Relaxed structures: amorphous SiO2/HfO2 with an oxide layer of 75% Dy and 25% Mg

Each slab has the added oxide between SiO2 below and HfO2 above. Learned potentials melted, quenched and relaxed it. DFT then relaxed only its middle, for up to 12 steps.

A slab (Dy6Hf24Mg2O107Si24), relaxed in r2SCAN:
163
Lattice="10.5 0 0 0 10.5 0 0 0 29" pbc="T T F"
O 6.974 1.133 5.178
O 1.548 0.157 5.403
O 4.211 0.313 5.359
O 9.504 0.503 5.368
O 8.792 3.213 5.368
Si 8.408 1.641 5.767
O 10.424 8.464 5.896
Si 5.689 0.572 6.029
O 9.564 5.928 6.016
Si 2.854 0.858 6.075
O 3.076 2.492 6.15
Si 0.152 10.073 6.062
Si 8.686 4.574 6.313
O 7.142 5.053 6.295
O 6.045 9.573 6.523
Si 9.586 7.378 6.793
O 4.683 4.481 6.912
O 8.088 7.968 6.893
O 5.433 1.809 7.066
Si 4.251 2.934 7.211
O 8.391 1.663 7.402
Si 5.97 5.375 7.359
O 5.741 6.997 7.438
Si 6.633 8.383 7.436
O 2.651 0.529 7.685
O 0.504 2.255 7.74
O 0.215 10.229 7.697
O 9.149 4.119 7.807
Si 9.465 2.589 8.204
Si 1.196 0.878 8.319
O 10.138 7.206 8.327
O 3.826 2.789 8.751
O 6.43 4.784 8.795
O 6.766 9.087 8.878
O 9.479 2.316 9.827
O 5.059 0.632 9.943
O 1.106 0.789 9.911
Si 10.258 7.585 9.871
Si 4.444 2.147 10.11
O 9.239 8.818 10.063
Si 6.009 9.797 10.159
Si 6.191 4.67 10.415
O 1.194 8.006 10.498
O 5.524 3.207 10.674
O 9.929 6.226 10.704
Si 10.486 1.51 10.842
O 5.206 8.608 10.895
O 5.318 5.935 10.961
O 7.296 10.314 10.998
O 3.142 2.255 11.053
O 7.58 4.576 11.221
O 1.527 4.614 11.268
Si 8.718 9.642 11.345
O 9.664 0.435 11.722
Si 0.244 5.431 11.841
Si 4.823 7.279 11.785
Si 2.126 3.198 11.865
O 3.206 7.23 11.858
O 0.769 2.307 11.995
Si 1.795 7.954 12.015
O 8.92 8.735 12.633
O 9.743 4.508 12.657
Si 8.103 4.625 12.769
O 0.87 6.653 12.893
O 1.574 9.23 12.887
O 2.863 3.579 13.226
O 5.375 7.39 13.278
Mg 7.352 7.93 13.422
O 7.735 6.021 13.451
O 6.574 9.809 13.552
O 4.764 1.559 13.773
O 7.511 3.523 13.776
Dy 6.974 1.299 14.13
Dy 10.31 9.945 14.065
Si 3.943 2.806 14.247
O 4.801 4.098 14.739
Si 0.717 6.761 14.713
O 8.976 0.843 14.969
O 10.066 7.847 15.038
O 2.218 7.326 15.139
Dy 5.333 9.137 15.055
O 0.672 5.281 15.305
Dy 6.631 5.312 15.289
O 7.095 7.792 15.39
O 2.867 2.571 15.467
Dy 3.069 5.102 15.734
O 1.148 10.317 15.805
O 6.384 0.366 16.049
O 4.913 6.161 16.497
O 3.75 10.133 16.481
O 8.47 5.731 16.552
Hf 2.112 8.781 16.697
Hf 2.071 1.373 16.844
Hf 8.444 7.667 16.77
Mg 9.969 4.462 16.866
Dy 8.808 0.982 17.17
O 0.505 2.425 17.319
O 6.053 2.835 17.429
Hf 5.317 1.017 17.631
O 0.774 7.455 17.566
O 9.352 9.315 17.58
O 2.497 4.63 17.674
O 8.7 3.157 17.83
O 6.758 8.019 18.017
O 3.492 1.975 18.095
O 3.368 7.805 18.065
O 1.85 10.006 18.444
Hf 5.184 6.585 18.459
O 7.136 0.541 18.643
O 0.141 4.932 18.812
Hf 1.663 6.189 18.803
O 6.561 5.303 18.905
Hf 6.978 3.437 19.126
O 10.051 0.775 19.207
Hf 10.295 2.917 19.326
O 4.848 10.336 19.259
Hf 10.363 9.379 19.392
Hf 3.422 3.572 19.462
O 3.668 5.611 19.511
Hf 3.347 9.142 19.637
Hf 6.8 9.31 19.607
O 5.182 2.812 20.034
O 8.631 8.464 20.03
O 1.699 2.783 20.084
O 1.546 7.945 20.092
O 5.125 7.987 20.079
O 8.543 2.776 20.221
O 3.356 4.014 21.745
O 6.867 4.011 21.748
O 10.363 4.013 21.748
O 3.359 9.261 21.74
O 6.867 9.261 21.742
O 10.362 9.262 21.741
O 3.358 1.484 21.94
O 6.863 1.484 21.937
O 10.36 1.485 21.943
O 3.362 6.733 21.941
O 6.86 6.732 21.937
O 10.359 6.732 21.941
Hf 1.609 2.6 22.232
Hf 5.11 2.598 22.224
Hf 8.612 2.602 22.23
Hf 1.609 7.848 22.222
Hf 5.111 7.848 22.225
Hf 8.611 7.85 22.223
Hf 3.359 0.009 23.327
Hf 6.862 0.013 23.327
Hf 10.36 0.01 23.328
Hf 3.359 5.262 23.332
Hf 6.86 5.264 23.331
Hf 10.359 5.263 23.334
O 5.111 1.157 23.75
O 1.612 3.966 23.708
O 5.107 3.967 23.696
O 8.615 3.967 23.706
O 1.613 9.213 23.697
O 5.111 9.216 23.696
O 8.613 9.216 23.698
O 1.609 1.155 23.758
O 8.61 1.159 23.757
O 1.609 6.409 23.755
O 5.112 6.41 23.758
O 8.606 6.411 23.755

A slab (Dy6Hf24Mg2O107Si24), relaxed in r2SCAN:
163
Lattice="10.5 0 0 0 10.5 0 0 0 29" pbc="T T F"
O 3.003 5.303 5.198
O 2.218 7.992 5.231
O 0.328 6.162 5.431
O 0.389 10.054 5.468
Si 1.937 6.441 5.736
O 3.007 0.001 5.761
O 3.948 2.685 5.752
O 8.006 0.011 5.889
Si 4.059 4.326 6.044
O 5.602 4.932 5.978
O 9.13 8.247 5.957
Si 1.809 9.397 5.993
O 8.254 5.712 6.196
Si 9.542 6.713 6.309
Si 9.46 9.825 6.252
Si 3.913 1.186 6.47
O 5.473 0.71 6.626
Si 6.841 5.403 6.975
Si 6.946 0.243 7.132
O 2.064 6.485 7.361
O 3.537 4.511 7.525
O 1.465 8.93 7.556
O 9.767 10.467 7.742
O 6.519 6.773 7.799
O 10.076 6.903 7.836
O 3.166 1.264 7.916
O 7.048 4.171 8.031
O 6.835 9.361 8.002
O 7.665 1.368 8.084
Si 1.074 7.456 8.197
Si 9.141 1.09 8.758
Si 6.793 7.977 8.858
O 10.055 2.446 8.994
Si 3.442 4.223 9.085
O 3.623 9.593 9.334
Si 2.97 0.583 9.371
O 2.087 3.396 9.408
O 4.837 3.456 9.413
Si 6.394 3.902 9.493
O 1.433 0.402 9.802
O 1.096 7.29 9.796
O 5.501 7.916 9.829
O 3.415 5.633 9.878
O 8.017 7.836 9.92
Si 0.558 3.275 9.969
O 0.041 4.79 10.219
O 9.33 0.467 10.271
O 6.413 5.302 10.316
O 7.193 2.826 10.417
O 3.78 1.377 10.531
Si 4.395 8.822 10.514
Si 0.502 6.203 10.885
Si 0.344 0.715 10.976
O 0.551 2.335 11.295
Si 3.276 6.248 11.37
O 3.401 7.886 11.407
Si 8.284 7.568 11.514
O 9.707 6.811 11.617
O 5.042 9.853 11.581
Si 4.456 0.858 11.906
Si 6.123 5.484 11.909
O 1.772 5.908 11.872
Si 7.008 2.692 12.045
O 4.556 5.731 12.207
O 7.089 6.722 12.309
O 0.384 10.385 12.309
O 5.748 1.714 12.356
O 8.191 8.826 12.496
O 6.632 4.147 12.631
O 8.299 2.182 12.826
O 3.349 0.693 13.034
Dy 8.979 0.165 13.33
Mg 6.969 8.315 13.985
Dy 3.169 9.043 13.964
O 3.81 3.696 14.119
O 5.106 8.074 14.239
O 1.578 7.702 14.424
Mg 9.176 2.993 14.58
O 9.777 1.184 14.935
Dy 2.842 1.897 14.852
O 5.893 5.377 14.958
O 9.458 4.847 15.095
O 7.273 10.341 15.05
Si 4.591 4.446 15.269
O 1.867 10.283 15.454
O 4.497 0.723 15.59
O 7.473 3.149 15.678
O 7.379 7.381 15.738
O 1.025 2.68 15.83
Hf 6.318 1.468 15.857
Hf 7.776 5.265 15.982
Hf 5.146 7.232 16.068
O 3.469 8.421 16.148
O 3.74 5.585 16.153
Hf 1.409 8.155 16.272
Hf 0.385 0.724 16.483
O 4.877 3.349 16.488
O 10.173 9.158 16.491
Dy 0.553 4.476 16.929
Dy 8.048 9.274 17.126
O 1.399 6.471 17.42
O 8.978 5.432 17.588
Dy 3.878 10.123 17.579
O 9.187 0.723 17.666
O 6.143 0.874 17.699
O 2.187 1.138 17.692
O 5.96 5.877 17.684
O 5.503 8.486 17.711
Hf 4.194 4.668 18.096
O 2.339 3.909 18.306
O 2.197 8.752 18.462
O 10.255 3.304 18.713
O 7.827 8.219 18.938
Hf 6.247 7.255 19.246
O 7.722 3.136 19.341
Hf 2.007 7.026 19.296
Hf 9.27 1.643 19.4
Hf 2.405 2.102 19.37
O 4.582 3.29 19.393
Hf 9.091 4.837 19.429
Hf 6.056 1.919 19.466
O 3.879 6.224 19.51
O 4.04 0.797 19.743
O 0.645 1.026 19.929
O 0.393 5.859 19.893
O 7.549 0.63 19.988
O 7.411 5.76 19.975
O 2.279 7.225 21.54
O 5.782 7.229 21.539
O 9.285 7.226 21.537
O 2.278 1.977 21.556
O 5.775 1.978 21.553
O 9.276 1.98 21.553
O 2.282 4.696 21.739
O 5.78 4.699 21.732
O 9.28 4.698 21.737
O 2.28 9.95 21.744
O 5.779 9.952 21.747
O 9.282 9.952 21.741
Hf 0.53 0.566 22.035
Hf 4.029 0.567 22.04
Hf 7.531 0.567 22.037
Hf 0.532 5.813 22.02
Hf 4.031 5.815 22.018
Hf 7.531 5.816 22.018
Hf 2.281 3.231 23.138
Hf 5.78 3.234 23.133
Hf 9.278 3.232 23.135
Hf 2.28 8.474 23.128
Hf 5.781 8.476 23.129
Hf 9.282 8.475 23.125
O 0.526 1.932 23.51
O 4.031 1.936 23.513
O 7.528 1.938 23.509
O 0.53 7.177 23.495
O 4.034 7.182 23.491
O 7.533 7.183 23.491
O 0.53 4.375 23.553
O 4.032 4.38 23.554
O 7.527 4.381 23.552
O 0.53 9.619 23.557
O 4.027 9.623 23.562
O 7.533 9.624 23.558

A slab (Dy6Hf24Mg2O107Si24), relaxed in r2SCAN:
163
Lattice="10.5 0 0 0 10.5 0 0 0 29" pbc="T T F"
O 5.545 3.432 5.348
O 0.218 3.483 5.343
O 7.656 1.917 5.417
O 2.867 2.865 5.381
O 0.972 0.906 5.479
O 0.403 8.743 5.536
O 8.999 10.304 5.536
O 10.279 6.094 5.654
O 8.203 4.44 5.752
Si 1.363 2.436 5.87
Si 7.058 3.302 5.964
Si 9.795 4.607 6.103
O 2.228 7.192 6.066
Si 0.024 10.211 6.058
Si 4.264 2.882 6.227
Si 7.805 0.562 6.281
Si 0.621 7.326 6.277
O 6.435 10.212 6.277
O 4.045 9.175 6.526
O 4.459 1.349 6.756
Si 3.308 7.849 7.075
Si 5.028 10.358 7.059
O 4.31 6.599 7.365
O 1.403 2.57 7.491
O 6.815 3.069 7.535
O 4.238 3.925 7.484
O 10.083 4.404 7.715
O 0.079 10.281 7.695
O 8.265 0.832 7.826
O 2.075 5.135 7.896
O 0.199 7.421 7.861
Si 3.682 5.298 8.118
Si 1.043 3.939 8.291
O 2.537 8.238 8.463
O 5.268 10.115 8.639
Si 9.358 0.05 8.747
Si 6.92 3.418 9.129
O 6.657 5.069 9.132
Si 1.109 7.798 9.143
O 8.143 9.39 9.234
Si 6.505 9.224 9.481
O 6.074 7.634 9.6
O 4.128 5.647 9.691
O 8.426 3.285 9.751
O 0.698 3.456 9.775
O 9.823 1.125 9.902
O 5.817 2.596 9.899
O 0.597 9.203 9.899
Si 5.769 6.062 9.998
O 1.116 6.644 10.242
Si 9.819 2.732 10.358
Mg 4.724 1.241 10.617
O 3.017 0.23 10.768
O 6.183 9.895 10.934
Si 1.69 9.859 10.991
O 5.839 5.731 11.57
Dy 2.67 6.112 11.698
O 2.279 8.495 11.669
O 9.976 3.163 11.92
O 0.629 10.477 12.098
Si 7.117 9.878 12.317
O 1.929 4.269 12.435
O 8.252 8.751 12.367
O 7.61 0.909 12.54
Dy 10.296 7.928 12.543
O 5.049 1.264 12.574
O 6.722 3.446 12.828
Si 0.383 4.195 12.892
O 0.007 5.821 12.928
Dy 3.891 9.654 12.911
Si 6.311 5.011 12.997
Si 6.403 1.874 13.196
O 3.865 7.298 13.224
O 6.078 9.292 13.442
O 7.442 5.978 13.616
Si 1.09 0.034 13.708
O 2.581 0.552 13.831
O 4.961 5.017 13.926
O 1.176 8.894 13.999
O 10.436 3.722 14.402
Si 4.309 6.433 14.526
Hf 7.321 7.901 14.5
O 9.388 7.825 14.569
O 10.357 0.459 14.659
O 6.667 1.639 14.787
Dy 9.079 2.155 15.346
O 5.571 7.104 15.295
Dy 9.729 5.694 15.465
O 3.098 6.159 15.508
Hf 0.302 8.872 15.895
O 7.278 9.452 15.9
O 8.173 4.138 15.978
O 7.848 6.89 16.334
O 0.925 7.091 16.35
Hf 6.224 0.695 16.647
Mg 6.46 5.491 16.55
O 1.719 9.941 16.623
O 4.384 1.351 17.092
O 7.451 1.936 17.317
O 9.944 2.158 17.429
Hf 2.76 6.783 17.45
O 4.562 5.513 17.536
O 9.599 8.997 17.588
O 9.765 5.252 17.682
Hf 7.707 8.383 17.653
O 3.762 8.645 17.768
Dy 3.504 3.46 17.856
Hf 2.911 0.17 18.042
Hf 8.526 3.638 17.969
O 1.986 5.043 18.248
O 6.412 9.866 18.231
O 2.031 2.042 18.43
O 6.878 4.608 18.391
O 6.532 7.324 18.899
O 1.375 7.4 18.959
Hf 0.215 1.651 19.265
Hf 0.319 5.629 19.296
Hf 5.054 8.789 19.349
O 1.38 10.37 19.343
Hf 5.433 5.496 19.418
Hf 0.066 8.887 19.423
O 9.723 3.582 19.723
O 9.418 0.14 19.806
O 4.279 3.849 19.755
O 4.092 7.028 19.836
O 9.439 7.146 19.806
O 4.055 10.468 19.757
O 0.143 1.874 21.463
O 5.392 1.873 21.461
O 0.144 5.375 21.464
O 5.394 5.375 21.463
O 0.144 8.873 21.462
O 5.394 8.873 21.463
O 2.865 1.872 21.657
O 8.116 1.871 21.657
O 2.865 5.37 21.658
O 8.116 5.37 21.658
O 2.866 8.869 21.658
O 8.115 8.871 21.658
Hf 3.978 0.121 21.945
Hf 9.229 0.121 21.945
Hf 3.979 3.62 21.946
Hf 9.231 3.62 21.946
Hf 3.98 7.12 21.948
Hf 9.23 7.122 21.947
Hf 1.393 1.869 23.046
Hf 6.643 1.869 23.047
Hf 1.393 5.369 23.049
Hf 6.644 5.369 23.048
Hf 1.394 8.868 23.048
Hf 6.643 8.869 23.047
O 0.098 0.123 23.42
O 5.347 0.124 23.419
O 0.097 3.623 23.421
O 5.348 3.623 23.418
O 0.097 7.125 23.422
O 5.347 7.123 23.422
O 2.539 0.119 23.469
O 7.789 0.119 23.469
O 2.539 3.619 23.472
O 7.789 3.619 23.471
O 2.538 7.117 23.471
O 7.788 7.119 23.47

A slab (Dy6Hf24Mg2O107Si24), relaxed in r2SCAN:
163
Lattice="10.5 0 0 0 10.5 0 0 0 29" pbc="T T F"
O 1.528 5.65 5.292
O 10.086 7.745 5.391
O 4.692 8.739 5.432
O 2.846 0.21 5.54
O 2.357 2.89 5.493
O 7.409 8.107 5.479
O 0.362 1.265 5.567
O 3.949 4.829 5.916
O 2.122 8.178 5.911
Si 2.369 4.428 6.046
Si 0.961 7.053 5.973
O 8.904 10.155 5.96
Si 1.901 1.433 6.055
Si 8.849 8.543 6.112
Si 3.306 9.261 6.139
O 8.444 2.309 6.192
O 6.804 4.389 6.205
Si 5.981 8.136 6.243
Si 9.491 1.085 6.412
Si 5.364 5.053 6.686
O 5.612 6.641 6.726
Si 8.04 3.655 7.016
O 9.398 4.539 7.267
O 1.598 4.3 7.502
O 0.579 6.617 7.49
O 6.166 9.104 7.55
O 1.927 1.31 7.688
O 8.875 8.168 7.686
O 3.611 9.394 7.738
O 9.86 1.13 7.999
Si 0.256 5.11 8.005
O 5.057 4.369 8.117
O 7.438 3.297 8.493
Si 4.966 9.235 8.629
Si 0.757 1.27 8.804
Si 6.066 3.74 9.224
Si 8.601 8.112 9.265
O 7.971 6.646 9.54
O 4.803 7.949 9.543
O 5.009 0.027 9.571
O 0.337 5.01 9.635
O 1.043 10.453 9.724
O 0.553 2.474 9.821
O 5.323 2.515 9.897
O 10.014 8.314 10.029
O 7.608 9.202 9.983
O 6.474 4.706 10.437
Si 5.281 1.13 10.692
Si 0.737 3.824 10.685
Si 0.155 9.601 10.763
Si 7.242 6.047 10.857
Si 4.611 7.662 11.123
O 9.387 0.138 11.18
O 2.315 3.682 11.289
O 3.5 6.567 11.293
O 6.722 0.773 11.383
Si 7.809 10.059 11.373
O 6.094 7.015 11.484
O 4.07 1.371 11.763
O 10.257 3.755 11.963
O 8.16 5.962 12.146
O 0.903 9.109 12.088
O 4.595 8.883 12.172
Mg 10.169 1.73 12.317
Si 2.79 2.314 12.259
O 1.538 1.39 12.408
O 0.997 6.475 12.643
O 7.773 9.21 12.734
Dy 2.897 5.376 12.878
Si 0.926 7.974 13.287
Dy 9.695 5.444 13.534
O 3.309 3.094 13.602
Dy 6.556 7.052 13.724
O 9.274 0.989 13.804
O 9.96 7.872 14.014
Dy 3.937 9.79 13.987
O 4.644 5.901 14.128
O 2.169 8.381 14.256
Hf 8.851 9.612 14.554
O 7.771 5.53 14.732
O 5.232 1.018 14.875
O 0.09 3.853 14.981
O 1.974 5.654 14.995
O 2.375 0.745 15.249
O 7.359 8.405 15.272
O 4.691 8.455 15.51
Hf 3.74 2.2 15.577
O 0.089 9.968 15.636
Dy 9.657 1.913 15.714
Si 1.195 4.571 15.945
Hf 3.972 5.309 15.935
O 8.098 0.368 16.005
O 5.253 3.648 16.085
O 7.832 2.959 16.155
Mg 2.799 8.001 16.207
O 2.531 3.674 16.324
Si 1.382 0.051 16.383
Hf 6.488 1.417 16.509
Hf 7.119 4.844 16.485
O 5.514 6.144 16.919
Hf 6.257 8.147 16.943
O 2.345 9.597 17.241
O 0.704 1.222 17.332
O 0.445 4.996 17.301
O 2.992 6.392 17.258
O 7.854 6.601 17.307
O 4.322 1.383 17.361
O 6.232 10.127 17.514
O 4.519 8.478 18.397
O 7.24 1.715 18.505
O 7.388 4.408 18.505
Hf 4.032 10.376 18.67
O 7.326 8.339 18.934
Dy 3.983 6.581 19.245
O 1.753 3.042 19.267
Hf 0.66 4.662 19.255
Hf 7.658 6.382 19.318
Hf 7.421 10.26 19.274
Hf 0.716 1.431 19.416
O 9.752 2.989 19.352
O 2.366 0.284 19.803
Hf 7.902 3.029 19.765
O 9.288 0.371 19.884
O 5.629 0.168 19.986
O 9.362 5.561 19.952
O 2.173 5.685 19.953
O 5.865 5.791 19.963
O 0.558 1.737 21.574
O 4.059 1.736 21.576
O 7.561 1.738 21.575
O 0.561 6.985 21.573
O 4.06 6.986 21.571
O 7.559 6.988 21.573
O 0.564 4.46 21.77
O 4.062 4.459 21.771
O 7.562 4.461 21.769
O 0.566 9.711 21.771
O 4.062 9.709 21.771
O 7.562 9.711 21.77
Hf 2.314 0.325 22.061
Hf 5.812 0.325 22.06
Hf 9.314 0.324 22.058
Hf 2.312 5.574 22.058
Hf 5.812 5.575 22.057
Hf 9.313 5.574 22.056
Hf 0.562 2.988 23.159
Hf 4.062 2.989 23.16
Hf 7.562 2.989 23.159
Hf 0.563 8.238 23.158
Hf 4.062 8.237 23.158
Hf 7.561 8.239 23.158
O 2.31 1.696 23.53
O 5.812 1.696 23.53
O 9.312 1.692 23.531
O 2.314 6.946 23.527
O 5.81 6.945 23.528
O 9.311 6.943 23.528
O 2.312 4.137 23.588
O 5.813 4.136 23.585
O 9.312 4.134 23.581
O 2.313 9.386 23.59
O 5.812 9.386 23.586
O 9.313 9.383 23.581

A slab (Dy6Hf24Mg2O107Si24), relaxed in r2SCAN:
163
Lattice="10.5 0 0 0 10.5 0 0 0 29" pbc="T T F"
O 2.196 9.582 5.25
O 3.457 1.497 5.389
O 4.907 9.695 5.408
O 2.229 6.995 5.535
O 3.56 4.339 5.632
O 10.252 8.343 5.765
Si 3.481 10.419 5.82
Si 1.383 8.343 5.968
O 7.583 8.795 6.02
Si 3.714 2.834 6.319
Si 2.72 5.62 6.298
O 10.402 2.577 6.53
Si 6.082 9.27 6.485
O 9.355 0.16 6.605
O 1.267 4.969 6.619
Si 9.071 9.065 6.676
O 5.261 2.635 6.839
O 6.335 0.138 7.3
Si 0.986 3.529 7.293
O 5.471 8.047 7.348
Si 9.438 1.567 7.386
O 2.467 2.821 7.416
O 7.912 2.169 7.538
O 3.667 6.087 7.545
O 3.37 10.364 7.46
O 1.453 8.596 7.574
Si 6.341 1.71 7.655
O 9.073 8.654 8.264
Si 4.519 7.212 8.357
Si 2.511 9.425 8.478
O 0.241 3.894 8.667
O 10.253 1.353 8.779
O 9.43 6.233 9.005
O 3.45 8.221 9.068
O 5.901 1.836 9.217
Si 9.008 7.672 9.495
O 5.285 6.464 9.554
O 1.631 10.195 9.576
Si 9.888 4.822 9.673
Si 0.549 0.821 10.062
O 8.506 4.066 10.057
O 7.558 7.519 10.106
O 10.099 8.144 10.587
Si 5.7 1.855 10.809
Si 6.276 6.832 10.781
O 9.817 0.455 11.034
O 1.485 1.807 10.967
O 0.156 5.085 11.111
O 4.49 2.835 11.252
O 5.456 0.35 11.398
Si 7.666 4.083 11.444
O 6.985 2.61 11.528
O 6.685 5.403 11.483
O 7.701 9.699 11.627
O 5.69 8.041 11.71
Si 10.289 7.958 12.147
Si 6.168 9.552 12.162
Si 8.942 10.484 12.297
O 2.373 10.254 12.416
Si 1.779 1.314 12.502
Si 10.072 5.139 12.65
O 1.34 7.697 12.566
O 8.736 4.207 12.686
Si 4.177 3.25 12.807
O 9.513 6.712 12.838
O 9.9 9.296 12.947
O 3.717 4.723 13.079
O 2.953 2.18 13.223
Si 2.247 8.9 13.284
O 0.517 1.413 13.43
O 8.459 0.841 13.549
O 3.522 8.01 13.659
O 6.09 9.81 13.75
Mg 2.647 6.051 13.839
O 5.268 2.664 13.876
O 0.62 4.968 13.858
Mg 6.682 1.344 14.182
O 1.543 9.251 14.723
Dy 10.282 0.268 15.1
Dy 10.494 7.302 15.296
Dy 3.777 1.761 15.421
O 9.075 8.925 15.472
O 2.144 6.648 15.807
Dy 3.521 8.467 15.845
Dy 6.995 9.121 15.83
O 5.779 0.845 15.922
Dy 0.016 3.615 15.878
O 1.682 2.03 15.96
O 9.281 5.725 16.01
O 9.187 1.892 16.072
O 5.491 7.55 16.16
O 3.318 10.474 16.852
O 0.241 10.471 17.54
O 3.962 2.389 17.633
O 0.26 7.613 17.631
O 0.516 4.997 17.658
O 3.86 5.22 17.688
O 7.492 7.769 17.735
O 7.417 10.396 17.698
O 7.175 5.252 17.782
Hf 1.924 1.195 17.892
Hf 5.725 1.219 17.948
O 7.292 2.473 17.887
Hf 8.978 6.272 17.93
O 3.627 7.756 17.903
O 0.24 2.501 17.953
Hf 2.084 6.29 18.013
Hf 5.545 6.464 17.951
Hf 9.041 1.252 18.079
Hf 0.272 8.986 19.188
O 5.396 10.144 19.181
Hf 3.868 3.78 19.262
Hf 7.25 3.86 19.348
Hf 7.396 9.017 19.295
O 2.068 10.152 19.324
Hf 0.381 3.836 19.396
O 9.092 4.899 19.422
Hf 3.722 9.037 19.395
O 9.116 10.167 19.512
O 2.144 4.923 19.576
O 5.508 4.931 19.59
O 2.128 2.365 19.672
O 1.941 7.605 19.733
O 5.601 7.648 19.676
O 9.083 7.635 19.719
O 5.536 2.378 19.753
O 9.026 2.396 19.804
O 0.306 3.516 21.421
O 3.805 3.515 21.423
O 7.307 3.517 21.422
O 0.306 8.765 21.403
O 3.802 8.764 21.403
O 7.304 8.764 21.405
O 0.307 0.993 21.612
O 3.81 0.991 21.612
O 7.309 0.993 21.613
O 0.306 6.238 21.604
O 3.807 6.239 21.606
O 7.306 6.238 21.605
Hf 2.059 2.107 21.908
Hf 5.558 2.107 21.909
Hf 9.057 2.109 21.908
Hf 2.057 7.356 21.888
Hf 5.557 7.355 21.888
Hf 9.057 7.354 21.888
Hf 0.306 4.774 23.001
Hf 3.806 4.775 23.002
Hf 7.306 4.775 23.002
Hf 0.308 10.018 22.991
Hf 3.808 10.017 22.991
Hf 7.309 10.018 22.992
O 2.058 0.668 23.427
O 5.56 0.668 23.43
O 9.058 0.667 23.43
O 2.055 3.483 23.377
O 5.556 3.483 23.376
O 9.055 3.483 23.377
O 2.056 5.924 23.421
O 5.556 5.925 23.423
O 9.056 5.924 23.423
O 2.058 8.73 23.356
O 5.555 8.729 23.355
O 9.06 8.728 23.356

A slab (Dy6Hf24Mg2O107Si24), relaxed in r2SCAN:
163
Lattice="10.5 0 0 0 10.5 0 0 0 29" pbc="T T F"
O 2.8 1.732 5.248
O 3.78 4.45 5.341
O 2.109 9.531 5.481
O 5.702 6.305 5.596
O 2.849 6.98 5.673
Si 3.501 2.99 6.03
Si 4.111 5.93 5.992
O 8.087 7.658 6.066
Si 2.239 0.499 6.179
Si 1.842 8.138 6.322
O 0.204 7.961 6.379
O 4.866 2.257 6.52
O 8.111 5.045 6.469
Si 7.133 6.383 6.468
O 0.777 1.049 6.606
O 9.102 10.183 6.584
Si 9.228 8.556 6.836
O 8.94 2.442 6.893
Si 9.775 1.052 7.193
O 2.535 3.349 7.295
O 3.264 0.193 7.46
Si 8.142 3.76 7.494
O 4.159 5.885 7.616
O 6.579 3.515 7.772
O 2.259 8.384 7.891
Si 5.511 2.351 7.995
O 6.653 6.576 8.011
O 4.837 8.443 8.024
O 8.918 8.432 8.427
Si 3.508 9.333 8.354
Si 5.133 6.892 8.459
O 6.283 1.079 8.64
O 9.939 0.973 8.813
Si 2.794 3.078 8.864
O 8.663 4.085 9.005
O 4.367 2.756 9.063
O 1.866 1.882 9.357
O 2.461 4.416 9.757
Si 0.498 1.317 9.947
O 3.282 9.631 9.927
Si 8.549 8.588 9.984
Si 6.938 0.796 10.112
O 4.919 6.767 10.052
O 8.102 10.141 10.19
Si 8.759 3.301 10.425
O 7.269 7.729 10.449
O 7.575 2.237 10.499
O 10.168 2.474 10.747
O 0.84 10.497 10.762
O 9.795 8.017 10.868
O 5.853 0.436 11.203
Si 5.967 7.183 11.227
Si 2.263 9.794 11.202
Si 2.164 4.742 11.324
O 0.933 5.867 11.44
O 1.78 8.319 11.722
O 8.769 4.187 11.762
Si 0.463 7.393 11.803
O 1.784 3.386 12.079
O 3.428 5.316 12.206
O 6.314 5.907 12.16
O 2.861 0.195 12.357
O 5.488 8.23 12.398
Mg 7.27 4.431 12.912
Dy 10.432 3.194 13.01
Dy 6.37 10.264 13.058
O 8.377 0.552 13.329
O 10.348 7.358 13.362
O 7.786 8.253 13.698
O 6.728 2.802 13.82
Si 3.42 5.104 13.822
O 0.373 1.218 13.957
Hf 6.13 6.931 14.052
O 4.707 1.033 14.161
Hf 2.454 0.789 14.258
O 4.217 3.699 14.316
Si 9.246 8.107 14.345
O 1.964 4.855 14.429
Si 9.448 0.577 14.511
Si 5.335 2.481 14.518
O 4.184 6.39 14.479
O 7.062 5.375 14.681
O 9.555 4.103 14.76
O 9.813 9.518 14.956
O 2.402 9.593 14.966
Dy 0.356 5.624 15.567
O 9.243 7.207 15.721
O 8.862 1.4 15.796
O 6.035 7.937 15.823
Dy 7.776 3.567 15.905
O 2.311 1.924 15.97
O 5.595 2.548 16.138
Dy 3.756 8.363 16.072
Mg 3.605 3.326 16.361
O 1.836 7.219 16.355
Hf 7.389 7.15 17.167
Dy 0.255 8.571 17.331
O 0.32 0.164 17.462
O 7.418 5.19 17.485
O 3.429 10.15 17.542
O 3.575 4.772 17.628
O 7.141 0.019 17.659
O 0.539 5.383 17.718
Hf 9.041 1.069 17.904
Hf 1.977 1.265 18.024
O 3.869 2.182 18.026
O 7.518 2.583 18.034
O 3.982 7.603 18.1
O 8.755 8.368 18.082
Hf 5.721 1.414 18.161
O 10.2 2.638 18.199
Hf 2.406 6.365 18.152
O 6.456 7.656 18.764
O 1.653 8.106 18.981
O 1.939 2.849 19.346
Hf 0.308 4.15 19.317
Hf 7.106 4.239 19.332
Hf 3.415 9.177 19.307
Hf 7.303 9.328 19.342
Hf 3.816 3.765 19.411
O 5.642 2.728 19.646
O 5.442 10.382 19.65
O 8.822 0.215 19.73
O 2.165 0.191 19.756
O 8.966 4.958 19.811
O 5.425 5.211 19.803
O 2.099 5.292 19.85
O 0.233 4.075 21.459
O 3.733 4.074 21.456
O 7.233 4.073 21.458
O 0.232 9.325 21.456
O 3.734 9.323 21.457
O 7.233 9.324 21.457
O 0.233 1.351 21.653
O 3.733 1.35 21.652
O 7.234 1.351 21.654
O 0.234 6.603 21.65
O 3.733 6.601 21.654
O 7.235 6.6 21.654
Hf 1.982 0.238 21.939
Hf 5.483 0.238 21.941
Hf 8.982 0.239 21.941
Hf 1.983 5.489 21.942
Hf 5.483 5.489 21.942
Hf 8.984 5.488 21.941
Hf 0.234 2.824 23.042
Hf 3.733 2.824 23.04
Hf 7.233 2.825 23.042
Hf 0.234 8.073 23.039
Hf 3.734 8.074 23.041
Hf 7.235 8.073 23.041
O 1.986 4.119 23.414
O 5.479 4.119 23.415
O 8.98 4.12 23.416
O 1.981 9.369 23.412
O 5.483 9.368 23.414
O 8.982 9.369 23.414
O 1.982 1.678 23.464
O 5.483 1.678 23.465
O 8.984 1.68 23.466
O 1.982 6.928 23.466
O 5.484 6.928 23.466
O 8.986 6.928 23.466
